Relaxed structures from a DFT study of these cases:
- a 2-atom Ti cluster on Ta(110)
- a single Ti adatom on Ta(110)
- a 3-atom Ti cluster on Ta(110)
- a 4-atom Ti cluster on Ta(110)
- a 5-atom Ti cluster on Ta(110)
- a 6-atom Ti cluster on Ta(110)

They can include metastable forms and reference structures, such as a clean host or a free molecule. Learned potentials proposed many of the starting structures, and made any amorphous part.

A slab (Ta96Ti3, net moment 1.4 μB), relaxed in r2SCAN+rVV10 with the first 48 atoms held:
99
Lattice="11.4114 -8.0691 0 7.6076 10.7588 0 0 0 25.5" pbc="T T F"
Ta 7.608 -5.379 2
Ta 10.46 -5.379 2
Ta 3.804 -2.69 2
Ta 6.657 -2.69 2
Ta 9.51 -2.69 2
Ta 12.362 -2.69 2
Ta 0 0 2
Ta 2.853 0 2
Ta 5.706 0 2
Ta 8.559 0 2
Ta 11.411 0 2
Ta 14.264 0 2
Ta 1.902 2.69 2
Ta 4.755 2.69 2
Ta 7.608 2.69 2
Ta 10.46 2.69 2
Ta 13.313 2.69 2
Ta 16.166 2.69 2
Ta 3.804 5.379 2
Ta 6.657 5.379 2
Ta 9.51 5.379 2
Ta 12.362 5.379 2
Ta 5.706 8.069 2
Ta 8.559 8.069 2
Ta 9.51 -6.724 4.329
Ta 5.706 -4.035 4.329
Ta 8.559 -4.035 4.329
Ta 11.411 -4.035 4.329
Ta 1.902 -1.345 4.329
Ta 4.755 -1.345 4.329
Ta 7.608 -1.345 4.329
Ta 10.46 -1.345 4.329
Ta 13.313 -1.345 4.329
Ta 0.951 1.345 4.329
Ta 3.804 1.345 4.329
Ta 6.657 1.345 4.329
Ta 9.51 1.345 4.329
Ta 12.362 1.345 4.329
Ta 15.215 1.345 4.329
Ta 2.853 4.035 4.329
Ta 5.706 4.035 4.329
Ta 8.559 4.035 4.329
Ta 11.411 4.035 4.329
Ta 14.264 4.035 4.329
Ta 4.755 6.724 4.329
Ta 7.608 6.724 4.329
Ta 10.46 6.724 4.329
Ta 6.657 9.414 4.329
Ta 10.45 -5.379 6.619
Ta 12.363 -2.673 6.64
Ta 0.008 -0.006 6.613
Ta 8.555 0.002 6.644
Ta 11.407 0 6.644
Ta 14.263 0.007 6.643
Ta 1.913 2.685 6.617
Ta 4.765 2.687 6.645
Ta 7.608 2.692 6.638
Ta 10.461 2.69 6.631
Ta 13.311 2.689 6.645
Ta 16.149 2.685 6.642
Ta 3.812 5.393 6.627
Ta 6.657 5.381 6.646
Ta 9.511 5.377 6.638
Ta 12.365 5.381 6.647
Ta 5.694 8.053 6.612
Ta 3.806 -2.689 6.666
Ta 6.663 -2.694 6.665
Ta 9.506 -2.677 6.653
Ta 2.866 -0.015 6.659
Ta 5.705 -0.001 6.665
Ta 15.206 5.378 6.667
Ta 8.572 8.061 6.651
Ta 6.66 9.349 8.816
Ta 12.339 -6.728 8.917
Ta 8.564 -4.01 8.907
Ta 11.453 -3.977 8.887
Ta 4.798 -1.379 8.927
Ta 7.591 -1.314 8.904
Ta 10.422 -1.311 8.921
Ta 13.3 -1.312 8.909
Ta 3.838 1.328 8.908
Ta 12.369 1.329 8.89
Ta 6.691 1.358 8.895
Ta 9.524 1.356 8.873
Ta 15.184 1.366 8.921
Ta 5.706 4.023 8.91
Ta 8.532 4.05 8.885
Ta 11.41 4.012 8.873
Ta 14.208 4.05 8.922
Ta 2.893 4.054 8.86
Ta 4.763 6.733 8.889
Ta 7.643 6.701 8.912
Ta 10.466 6.696 8.895
Ta 13.29 6.725 8.906
Ta 9.538 9.39 8.941
Ta 17.064 3.984 8.956
Ti 10.472 -5.239 10.927
Ti 18.82 2.706 10.895
Ti 1.936 2.549 10.956

A slab (Ta96Ti3), relaxed in RPBE with the first 48 atoms held:
99
Lattice="11.5673 -8.1793 0 7.7115 10.9058 0 0 0 25.8483" pbc="T T F"
Ta 7.712 -5.453 2.027
Ta 10.603 -5.452 2.027
Ta 3.856 -2.727 2.027
Ta 6.748 -2.727 2.027
Ta 9.64 -2.727 2.027
Ta 12.531 -2.727 2.027
Ta 0 0 2.027
Ta 2.892 0 2.027
Ta 5.784 0 2.027
Ta 8.676 0 2.027
Ta 11.567 0 2.027
Ta 14.459 0 2.027
Ta 1.928 2.727 2.027
Ta 4.82 2.727 2.027
Ta 7.712 2.727 2.027
Ta 10.603 2.727 2.027
Ta 13.495 2.727 2.027
Ta 16.387 2.727 2.027
Ta 3.856 5.452 2.027
Ta 6.748 5.452 2.027
Ta 9.64 5.452 2.027
Ta 12.531 5.452 2.027
Ta 5.784 8.179 2.027
Ta 8.676 8.179 2.027
Ta 9.64 -6.816 4.388
Ta 5.784 -4.09 4.388
Ta 8.676 -4.09 4.388
Ta 11.567 -4.09 4.388
Ta 1.928 -1.363 4.388
Ta 4.82 -1.363 4.388
Ta 7.712 -1.363 4.388
Ta 10.603 -1.363 4.388
Ta 13.495 -1.363 4.388
Ta 0.964 1.363 4.388
Ta 3.856 1.363 4.388
Ta 6.748 1.363 4.388
Ta 9.64 1.363 4.388
Ta 12.531 1.363 4.388
Ta 15.423 1.363 4.388
Ta 2.892 4.09 4.388
Ta 5.784 4.09 4.388
Ta 8.676 4.09 4.388
Ta 11.567 4.09 4.388
Ta 14.459 4.09 4.388
Ta 4.82 6.816 4.388
Ta 7.712 6.816 4.388
Ta 10.603 6.816 4.388
Ta 6.748 9.542 4.388
Ta 10.592 -5.445 6.708
Ta 12.528 -2.703 6.724
Ta 15.429 -2.713 6.715
Ta 0.011 -0.007 6.707
Ta 8.673 -0.003 6.741
Ta 11.563 0.003 6.735
Ta 14.455 0.006 6.734
Ta 1.938 2.717 6.703
Ta 4.829 2.714 6.741
Ta 7.713 2.725 6.729
Ta 10.603 2.727 6.721
Ta 13.489 2.728 6.735
Ta 16.364 2.72 6.725
Ta 6.75 5.452 6.737
Ta 9.641 5.453 6.729
Ta 12.533 5.457 6.74
Ta 5.776 8.169 6.714
Ta 8.691 8.176 6.743
Ta 3.857 -2.724 6.756
Ta 6.758 -2.734 6.758
Ta 9.638 -2.717 6.76
Ta 2.911 -0.014 6.752
Ta 5.78 -0.002 6.756
Ta 15.413 5.451 6.759
Ta 12.5 -6.791 8.997
Ta 5.763 -4.076 9.016
Ta 8.69 -4.104 9.036
Ta 4.843 -1.378 9.033
Ta 7.693 -1.353 9.017
Ta 10.569 -1.302 9.03
Ta 13.478 -1.327 9.024
Ta 3.863 1.367 9.039
Ta 6.771 1.36 8.999
Ta 9.654 1.382 8.985
Ta 12.534 1.359 9.005
Ta 15.383 1.37 9.029
Ta 2.954 4.119 8.954
Ta 5.814 4.065 9.017
Ta 8.654 4.104 8.994
Ta 11.557 4.07 8.985
Ta 14.388 4.105 9.03
Ta 4.827 6.811 8.995
Ta 7.745 6.79 9.018
Ta 10.609 6.796 9
Ta 6.744 9.472 8.961
Ta 9.641 9.537 9.041
Ta 11.628 -3.999 9.055
Ta 17.283 3.995 9.055
Ti 10.493 -5.388 11.044
Ti 13.312 -5.295 10.994
Ti 19.073 2.846 10.998

A slab (Ta96Ti3), relaxed in PBEsol with the first 48 atoms held:
99
Lattice="11.3674 -8.038 0 7.5783 10.7173 0 0 0 25.4016" pbc="T T F"
Ta 7.579 -5.358 1.992
Ta 10.42 -5.358 1.992
Ta 3.789 -2.68 1.992
Ta 6.631 -2.68 1.992
Ta 9.473 -2.68 1.992
Ta 12.314 -2.68 1.992
Ta 0 0 1.992
Ta 2.842 0 1.992
Ta 5.684 0 1.992
Ta 8.526 0 1.992
Ta 11.367 0 1.992
Ta 14.209 0 1.992
Ta 1.895 2.68 1.992
Ta 4.737 2.68 1.992
Ta 7.579 2.68 1.992
Ta 10.42 2.68 1.992
Ta 13.262 2.68 1.992
Ta 16.104 2.68 1.992
Ta 3.789 5.358 1.992
Ta 6.631 5.358 1.992
Ta 9.473 5.358 1.992
Ta 12.314 5.358 1.992
Ta 5.684 8.038 1.992
Ta 8.526 8.038 1.992
Ta 9.473 -6.698 4.312
Ta 5.684 -4.019 4.312
Ta 8.526 -4.019 4.312
Ta 11.367 -4.019 4.312
Ta 1.895 -1.34 4.312
Ta 4.737 -1.34 4.312
Ta 7.579 -1.34 4.312
Ta 10.42 -1.34 4.312
Ta 13.262 -1.34 4.312
Ta 0.947 1.34 4.312
Ta 3.789 1.34 4.312
Ta 6.631 1.34 4.312
Ta 9.473 1.34 4.312
Ta 12.314 1.34 4.312
Ta 15.156 1.34 4.312
Ta 2.842 4.019 4.312
Ta 5.684 4.019 4.312
Ta 8.526 4.019 4.312
Ta 11.367 4.019 4.312
Ta 14.209 4.019 4.312
Ta 4.737 6.698 4.312
Ta 7.579 6.698 4.312
Ta 10.42 6.698 4.312
Ta 6.631 9.378 4.312
Ta 10.404 -5.347 6.587
Ta 3.791 -2.677 6.638
Ta 6.642 -2.688 6.642
Ta 9.468 -2.67 6.642
Ta 12.305 -2.659 6.61
Ta 15.159 -2.669 6.6
Ta 0.012 -0.004 6.586
Ta 2.865 -0.015 6.632
Ta 5.682 -0.002 6.639
Ta 8.522 -0.003 6.621
Ta 11.363 0.002 6.616
Ta 14.206 0.005 6.613
Ta 1.903 2.67 6.581
Ta 4.746 2.663 6.623
Ta 7.58 2.679 6.61
Ta 10.42 2.68 6.603
Ta 13.257 2.682 6.616
Ta 16.082 2.679 6.609
Ta 6.631 5.358 6.618
Ta 9.474 5.357 6.61
Ta 12.316 5.363 6.621
Ta 15.146 5.36 6.643
Ta 5.676 8.029 6.599
Ta 8.545 8.034 6.623
Ta 12.283 -6.681 8.831
Ta 9.486 1.354 8.835
Ta 2.897 4.047 8.803
Ta 8.504 4.033 8.845
Ta 11.361 4.002 8.835
Ta 4.743 6.697 8.846
Ta 6.628 9.31 8.805
Ta 8.532 -4.023 8.887
Ta 11.418 -3.94 8.892
Ta 1.911 -1.351 8.89
Ta 4.766 -1.36 8.886
Ta 7.563 -1.325 8.871
Ta 10.383 -1.283 8.88
Ta 13.246 -1.299 8.87
Ta 3.803 1.335 8.889
Ta 6.658 1.341 8.852
Ta 12.316 1.335 8.853
Ta 15.115 1.345 8.874
Ta 16.985 3.94 8.891
Ta 5.712 3.991 8.865
Ta 14.139 4.036 8.88
Ta 7.615 6.672 8.865
Ta 10.425 6.677 8.852
Ta 13.24 6.708 8.869
Ti 10.359 -5.325 10.841
Ti 13.127 -5.251 10.783
Ti 18.758 2.77 10.786

A slab (Ta96Ti4), relaxed in r2SCAN+rVV10 with the first 48 atoms held:
100
Lattice="11.4114 -8.0691 0 7.6076 10.7588 0 0 0 25.5" pbc="T T F"
Ta 7.608 -5.379 2
Ta 10.46 -5.379 2
Ta 3.804 -2.69 2
Ta 6.657 -2.69 2
Ta 9.51 -2.69 2
Ta 12.362 -2.69 2
Ta 0 0 2
Ta 2.853 0 2
Ta 5.706 0 2
Ta 8.559 0 2
Ta 11.411 0 2
Ta 14.264 0 2
Ta 1.902 2.69 2
Ta 4.755 2.69 2
Ta 7.608 2.69 2
Ta 10.46 2.69 2
Ta 13.313 2.69 2
Ta 16.166 2.69 2
Ta 3.804 5.379 2
Ta 6.657 5.379 2
Ta 9.51 5.379 2
Ta 12.362 5.379 2
Ta 5.706 8.069 2
Ta 8.559 8.069 2
Ta 9.51 -6.724 4.329
Ta 5.706 -4.035 4.329
Ta 8.559 -4.035 4.329
Ta 11.411 -4.035 4.329
Ta 1.902 -1.345 4.329
Ta 4.755 -1.345 4.329
Ta 7.608 -1.345 4.329
Ta 10.46 -1.345 4.329
Ta 13.313 -1.345 4.329
Ta 0.951 1.345 4.329
Ta 3.804 1.345 4.329
Ta 6.657 1.345 4.329
Ta 9.51 1.345 4.329
Ta 12.362 1.345 4.329
Ta 15.215 1.345 4.329
Ta 2.853 4.035 4.329
Ta 5.706 4.035 4.329
Ta 8.559 4.035 4.329
Ta 11.411 4.035 4.329
Ta 14.264 4.035 4.329
Ta 4.755 6.724 4.329
Ta 7.608 6.724 4.329
Ta 10.46 6.724 4.329
Ta 6.657 9.414 4.329
Ta 10.444 -5.376 6.617
Ta 12.355 -2.68 6.614
Ta 11.404 0.012 6.644
Ta 14.272 0.017 6.626
Ta 1.919 2.686 6.616
Ta 7.608 2.69 6.639
Ta 10.46 2.695 6.634
Ta 16.152 2.688 6.641
Ta 3.818 5.381 6.641
Ta 9.51 5.375 6.634
Ta 12.362 5.38 6.639
Ta 5.698 8.052 6.626
Ta 8.566 8.057 6.644
Ta 7.615 10.749 6.614
Ta 3.806 -2.689 6.666
Ta 6.659 -2.694 6.667
Ta 9.493 -2.68 6.655
Ta 2.869 -0.009 6.655
Ta 5.704 0.004 6.667
Ta 8.556 -0.001 6.666
Ta 4.768 2.685 6.658
Ta 13.313 2.694 6.651
Ta 6.657 5.375 6.651
Ta 15.202 5.385 6.658
Ta 13.323 -1.287 8.846
Ta 6.647 9.357 8.846
Ta 12.35 -6.728 8.92
Ta 8.529 -4.018 8.925
Ta 11.424 -4.031 8.921
Ta 4.796 -1.371 8.93
Ta 7.567 -1.318 8.93
Ta 10.428 -1.307 8.908
Ta 3.834 1.329 8.925
Ta 6.683 1.346 8.904
Ta 12.341 1.346 8.921
Ta 9.509 1.39 8.897
Ta 15.175 1.372 8.914
Ta 5.744 4.008 8.926
Ta 11.425 4.012 8.879
Ta 17.075 3.988 8.909
Ta 2.894 4.081 8.909
Ta 8.545 4.058 8.879
Ta 14.226 4.061 8.926
Ta 4.795 6.697 8.914
Ta 7.629 6.724 8.921
Ta 10.46 6.679 8.897
Ta 13.287 6.723 8.904
Ta 9.542 9.376 8.908
Ti 12.23 -2.654 10.949
Ti 0.134 -0.036 10.949
Ti 10.451 -5.437 10.954
Ti 13.324 -5.322 10.954

A slab (Ta96Ti4, net moment 5.5 μB), relaxed in r2SCAN+rVV10 with the first 48 atoms held:
100
Lattice="11.4114 -8.0691 0 7.6076 10.7588 0 0 0 25.5" pbc="T T F"
Ta 7.608 -5.379 2
Ta 10.46 -5.379 2
Ta 3.804 -2.69 2
Ta 6.657 -2.69 2
Ta 9.51 -2.69 2
Ta 12.362 -2.69 2
Ta 0 0 2
Ta 2.853 0 2
Ta 5.706 0 2
Ta 8.559 0 2
Ta 11.411 0 2
Ta 14.264 0 2
Ta 1.902 2.69 2
Ta 4.755 2.69 2
Ta 7.608 2.69 2
Ta 10.46 2.69 2
Ta 13.313 2.69 2
Ta 16.166 2.69 2
Ta 3.804 5.379 2
Ta 6.657 5.379 2
Ta 9.51 5.379 2
Ta 12.362 5.379 2
Ta 5.706 8.069 2
Ta 8.559 8.069 2
Ta 9.51 -6.724 4.329
Ta 5.706 -4.035 4.329
Ta 8.559 -4.035 4.329
Ta 11.411 -4.035 4.329
Ta 1.902 -1.345 4.329
Ta 4.755 -1.345 4.329
Ta 7.608 -1.345 4.329
Ta 10.46 -1.345 4.329
Ta 13.313 -1.345 4.329
Ta 0.951 1.345 4.329
Ta 3.804 1.345 4.329
Ta 6.657 1.345 4.329
Ta 9.51 1.345 4.329
Ta 12.362 1.345 4.329
Ta 15.215 1.345 4.329
Ta 2.853 4.035 4.329
Ta 5.706 4.035 4.329
Ta 8.559 4.035 4.329
Ta 11.411 4.035 4.329
Ta 14.264 4.035 4.329
Ta 4.755 6.724 4.329
Ta 7.608 6.724 4.329
Ta 10.46 6.724 4.329
Ta 6.657 9.414 4.329
Ta 7.611 -5.382 6.639
Ta 10.463 -5.381 6.644
Ta 3.802 -2.688 6.642
Ta 6.647 -2.698 6.625
Ta 9.515 -2.705 6.643
Ta -0.001 0.001 6.633
Ta 2.85 0.001 6.638
Ta 5.693 0.007 6.644
Ta 8.546 0.005 6.617
Ta 11.421 -0.006 6.621
Ta 1.904 2.69 6.644
Ta 10.452 2.7 6.617
Ta 13.33 2.69 6.643
Ta 16.169 2.688 6.644
Ta 9.498 5.389 6.645
Ta 12.368 5.392 6.624
Ta 5.706 8.067 6.644
Ta 8.557 8.072 6.638
Ta 12.366 -2.702 6.654
Ta 15.211 -2.687 6.663
Ta 14.277 0 6.656
Ta 4.757 2.69 6.661
Ta 7.595 2.7 6.656
Ta 6.657 5.377 6.661
Ta 7.551 -1.361 8.837
Ta 11.407 4.096 8.831
Ta 9.499 -6.715 8.888
Ta 12.348 -6.733 8.872
Ta 8.571 -4.061 8.909
Ta 11.441 -4.067 8.919
Ta 5.694 -4.028 8.884
Ta 1.925 -1.36 8.883
Ta 10.415 -1.414 8.909
Ta 4.742 -1.329 8.908
Ta 13.306 -1.343 8.893
Ta 3.779 1.338 8.893
Ta 9.54 1.327 8.897
Ta 15.259 1.329 8.919
Ta 6.642 1.355 8.918
Ta 12.417 1.41 8.914
Ta 18.071 1.362 8.872
Ta 2.867 4.009 8.899
Ta 8.543 4.045 8.922
Ta 14.294 4.029 8.91
Ta 5.666 4.062 8.921
Ta 4.783 6.72 8.899
Ta 7.606 6.75 8.893
Ta 10.439 6.735 8.909
Ti 8.679 0.015 11.001
Ti 11.454 -0.039 10.985
Ti 10.528 2.571 10.993
Ti 10.131 0.939 13.127

A slab (Ta96Ti4, net moment 0.4 μB), relaxed in RPBE with the first 48 atoms held:
100
Lattice="11.5673 -8.1793 0 7.7115 10.9058 0 0 0 25.8483" pbc="T T F"
Ta 7.712 -5.453 2.027
Ta 10.603 -5.452 2.027
Ta 3.856 -2.727 2.027
Ta 6.748 -2.727 2.027
Ta 9.64 -2.727 2.027
Ta 12.531 -2.727 2.027
Ta 0 0 2.027
Ta 2.892 0 2.027
Ta 5.784 0 2.027
Ta 8.676 0 2.027
Ta 11.567 0 2.027
Ta 14.459 0 2.027
Ta 1.928 2.727 2.027
Ta 4.82 2.727 2.027
Ta 7.712 2.727 2.027
Ta 10.603 2.727 2.027
Ta 13.495 2.727 2.027
Ta 16.387 2.727 2.027
Ta 3.856 5.452 2.027
Ta 6.748 5.452 2.027
Ta 9.64 5.452 2.027
Ta 12.531 5.452 2.027
Ta 5.784 8.179 2.027
Ta 8.676 8.179 2.027
Ta 9.64 -6.816 4.388
Ta 5.784 -4.09 4.388
Ta 8.676 -4.09 4.388
Ta 11.567 -4.09 4.388
Ta 1.928 -1.363 4.388
Ta 4.82 -1.363 4.388
Ta 7.712 -1.363 4.388
Ta 10.603 -1.363 4.388
Ta 13.495 -1.363 4.388
Ta 0.964 1.363 4.388
Ta 3.856 1.363 4.388
Ta 6.748 1.363 4.388
Ta 9.64 1.363 4.388
Ta 12.531 1.363 4.388
Ta 15.423 1.363 4.388
Ta 2.892 4.09 4.388
Ta 5.784 4.09 4.388
Ta 8.676 4.09 4.388
Ta 11.567 4.09 4.388
Ta 14.459 4.09 4.388
Ta 4.82 6.816 4.388
Ta 7.712 6.816 4.388
Ta 10.603 6.816 4.388
Ta 6.748 9.542 4.388
Ta 10.581 -5.444 6.707
Ta 9.625 -2.708 6.743
Ta 12.523 -2.715 6.702
Ta 2.907 -0.018 6.743
Ta 11.551 0.005 6.741
Ta 14.467 0.019 6.717
Ta 1.951 2.717 6.707
Ta 7.71 2.725 6.736
Ta 10.6 2.728 6.725
Ta 13.486 2.726 6.74
Ta 16.365 2.719 6.73
Ta 3.878 5.461 6.73
Ta 6.757 5.454 6.74
Ta 9.643 5.452 6.725
Ta 12.534 5.454 6.736
Ta 5.776 8.161 6.716
Ta 8.692 8.174 6.741
Ta 7.72 10.894 6.702
Ta 3.858 -2.724 6.755
Ta 6.753 -2.731 6.758
Ta 5.779 0.004 6.758
Ta 8.673 -0.002 6.755
Ta 4.832 2.726 6.761
Ta 15.411 5.454 6.761
Ta 12.497 -6.828 8.993
Ta 8.68 -4.07 9.025
Ta 11.603 -4.079 8.993
Ta 4.845 -1.386 9.034
Ta 7.686 -1.341 9.033
Ta 13.503 -1.29 8.954
Ta 3.852 1.344 9.025
Ta 6.764 1.358 9.014
Ta 9.63 1.385 9.005
Ta 12.488 1.385 9.029
Ta 15.379 1.395 9.032
Ta 5.848 4.082 9.031
Ta 8.674 4.113 8.989
Ta 11.569 4.067 8.989
Ta 14.396 4.098 9.031
Ta 4.864 6.785 9.032
Ta 7.755 6.794 9.029
Ta 10.612 6.794 9.005
Ta 13.479 6.822 9.014
Ta 6.74 9.469 8.954
Ta 10.597 -1.353 9.05
Ta 17.287 4.019 9.08
Ta 2.957 4.161 9.08
Ta 9.646 9.532 9.05
Ti 12.773 -2.824 10.999
Ti 19.039 2.826 10.999
Ti 10.634 -5.348 11.079
Ti 1.898 2.623 11.078

A slab (Ta96Ti4), relaxed in PBEsol with the first 48 atoms held:
100
Lattice="11.3674 -8.038 0 7.5783 10.7173 0 0 0 25.4016" pbc="T T F"
Ta 7.579 -5.358 1.992
Ta 10.42 -5.358 1.992
Ta 3.789 -2.68 1.992
Ta 6.631 -2.68 1.992
Ta 9.473 -2.68 1.992
Ta 12.314 -2.68 1.992
Ta 0 0 1.992
Ta 2.842 0 1.992
Ta 5.684 0 1.992
Ta 8.526 0 1.992
Ta 11.367 0 1.992
Ta 14.209 0 1.992
Ta 1.895 2.68 1.992
Ta 4.737 2.68 1.992
Ta 7.579 2.68 1.992
Ta 10.42 2.68 1.992
Ta 13.262 2.68 1.992
Ta 16.104 2.68 1.992
Ta 3.789 5.358 1.992
Ta 6.631 5.358 1.992
Ta 9.473 5.358 1.992
Ta 12.314 5.358 1.992
Ta 5.684 8.038 1.992
Ta 8.526 8.038 1.992
Ta 9.473 -6.698 4.312
Ta 5.684 -4.019 4.312
Ta 8.526 -4.019 4.312
Ta 11.367 -4.019 4.312
Ta 1.895 -1.34 4.312
Ta 4.737 -1.34 4.312
Ta 7.579 -1.34 4.312
Ta 10.42 -1.34 4.312
Ta 13.262 -1.34 4.312
Ta 0.947 1.34 4.312
Ta 3.789 1.34 4.312
Ta 6.631 1.34 4.312
Ta 9.473 1.34 4.312
Ta 12.314 1.34 4.312
Ta 15.156 1.34 4.312
Ta 2.842 4.019 4.312
Ta 5.684 4.019 4.312
Ta 8.526 4.019 4.312
Ta 11.367 4.019 4.312
Ta 14.209 4.019 4.312
Ta 4.737 6.698 4.312
Ta 7.579 6.698 4.312
Ta 10.42 6.698 4.312
Ta 6.631 9.378 4.312
Ta 10.395 -5.347 6.586
Ta 3.791 -2.678 6.637
Ta 6.634 -2.685 6.64
Ta 9.453 -2.658 6.624
Ta 12.303 -2.669 6.583
Ta 2.861 -0.022 6.624
Ta 5.68 0.006 6.64
Ta 8.524 -0.002 6.637
Ta 11.349 0.005 6.622
Ta 14.217 0.016 6.6
Ta 1.921 2.668 6.586
Ta 4.75 2.676 6.642
Ta 7.578 2.678 6.616
Ta 10.417 2.682 6.606
Ta 13.253 2.678 6.622
Ta 16.081 2.676 6.614
Ta 3.812 5.363 6.614
Ta 6.64 5.36 6.622
Ta 9.476 5.356 6.606
Ta 12.316 5.36 6.616
Ta 15.143 5.362 6.642
Ta 5.676 8.022 6.6
Ta 8.544 8.033 6.622
Ta 7.589 10.707 6.583
Ta 12.286 -6.706 8.822
Ta 11.396 -4.011 8.823
Ta 13.269 -1.272 8.803
Ta 8.523 4.038 8.84
Ta 11.37 4 8.84
Ta 6.624 9.31 8.803
Ta 8.516 -3.991 8.875
Ta 4.765 -1.362 8.885
Ta 7.549 -1.317 8.885
Ta 10.404 -1.326 8.9
Ta 3.799 1.312 8.875
Ta 6.651 1.338 8.869
Ta 9.465 1.365 8.856
Ta 12.27 1.359 8.877
Ta 15.111 1.368 8.879
Ta 5.747 4.008 8.881
Ta 14.146 4.03 8.881
Ta 16.987 3.962 8.915
Ta 2.906 4.076 8.914
Ta 4.781 6.67 8.879
Ta 7.623 6.679 8.877
Ta 10.428 6.673 8.855
Ta 13.242 6.701 8.868
Ta 9.489 9.364 8.901
Ti 12.539 -2.791 10.789
Ti 18.725 2.791 10.789
Ti 10.454 -5.253 10.871
Ti 1.861 2.574 10.87

A slab (Ta96Ti4, net moment 4.4 μB), relaxed in RPBE with the first 48 atoms held:
100
Lattice="11.5673 -8.1793 0 7.7115 10.9058 0 0 0 25.8483" pbc="T T F"
Ta 7.712 -5.453 2.027
Ta 10.603 -5.452 2.027
Ta 3.856 -2.727 2.027
Ta 6.748 -2.727 2.027
Ta 9.64 -2.727 2.027
Ta 12.531 -2.727 2.027
Ta 0 0 2.027
Ta 2.892 0 2.027
Ta 5.784 0 2.027
Ta 8.676 0 2.027
Ta 11.567 0 2.027
Ta 14.459 0 2.027
Ta 1.928 2.727 2.027
Ta 4.82 2.727 2.027
Ta 7.712 2.727 2.027
Ta 10.603 2.727 2.027
Ta 13.495 2.727 2.027
Ta 16.387 2.727 2.027
Ta 3.856 5.452 2.027
Ta 6.748 5.452 2.027
Ta 9.64 5.452 2.027
Ta 12.531 5.452 2.027
Ta 5.784 8.179 2.027
Ta 8.676 8.179 2.027
Ta 9.64 -6.816 4.388
Ta 5.784 -4.09 4.388
Ta 8.676 -4.09 4.388
Ta 11.567 -4.09 4.388
Ta 1.928 -1.363 4.388
Ta 4.82 -1.363 4.388
Ta 7.712 -1.363 4.388
Ta 10.603 -1.363 4.388
Ta 13.495 -1.363 4.388
Ta 0.964 1.363 4.388
Ta 3.856 1.363 4.388
Ta 6.748 1.363 4.388
Ta 9.64 1.363 4.388
Ta 12.531 1.363 4.388
Ta 15.423 1.363 4.388
Ta 2.892 4.09 4.388
Ta 5.784 4.09 4.388
Ta 8.676 4.09 4.388
Ta 11.567 4.09 4.388
Ta 14.459 4.09 4.388
Ta 4.82 6.816 4.388
Ta 7.712 6.816 4.388
Ta 10.603 6.816 4.388
Ta 6.748 9.542 4.388
Ta 7.715 -5.456 6.731
Ta 10.606 -5.455 6.736
Ta 3.852 -2.723 6.735
Ta 6.737 -2.732 6.718
Ta 9.645 -2.742 6.735
Ta 12.534 -2.737 6.749
Ta -0.001 0 6.726
Ta 2.89 0.001 6.73
Ta 5.774 0.009 6.739
Ta 8.665 0.002 6.712
Ta 11.581 -0.01 6.716
Ta 14.469 0 6.75
Ta 1.93 2.727 6.736
Ta 7.697 2.737 6.75
Ta 10.598 2.735 6.711
Ta 13.513 2.727 6.735
Ta 16.391 2.725 6.736
Ta 9.627 5.459 6.74
Ta 12.534 5.465 6.717
Ta 5.784 8.178 6.737
Ta 8.674 8.181 6.73
Ta 15.417 -2.722 6.755
Ta 4.821 2.727 6.752
Ta 6.747 5.451 6.752
Ta 9.63 -6.808 8.999
Ta 12.518 -6.824 8.984
Ta 5.772 -4.082 8.991
Ta 8.691 -4.116 9.014
Ta 11.597 -4.12 9.023
Ta 1.949 -1.378 8.993
Ta 7.652 -1.383 8.959
Ta 10.555 -1.425 9.041
Ta 13.481 -1.356 9.009
Ta 4.805 -1.346 9.015
Ta 9.664 1.348 9.004
Ta 15.464 1.346 9.024
Ta 3.833 1.358 9.001
Ta 6.743 1.369 9.035
Ta 12.577 1.429 9.044
Ta 18.318 1.379 8.984
Ta 2.906 4.067 9.009
Ta 5.75 4.113 9.025
Ta 8.667 4.092 9.038
Ta 14.489 4.081 9.015
Ta 11.565 4.154 8.956
Ta 4.845 6.81 9.009
Ta 7.71 6.838 9
Ta 10.581 6.828 9.016
Ti 8.806 0.001 11.133
Ti 11.592 -0.021 11.139
Ti 10.677 2.605 11.131
Ti 10.233 0.958 13.266
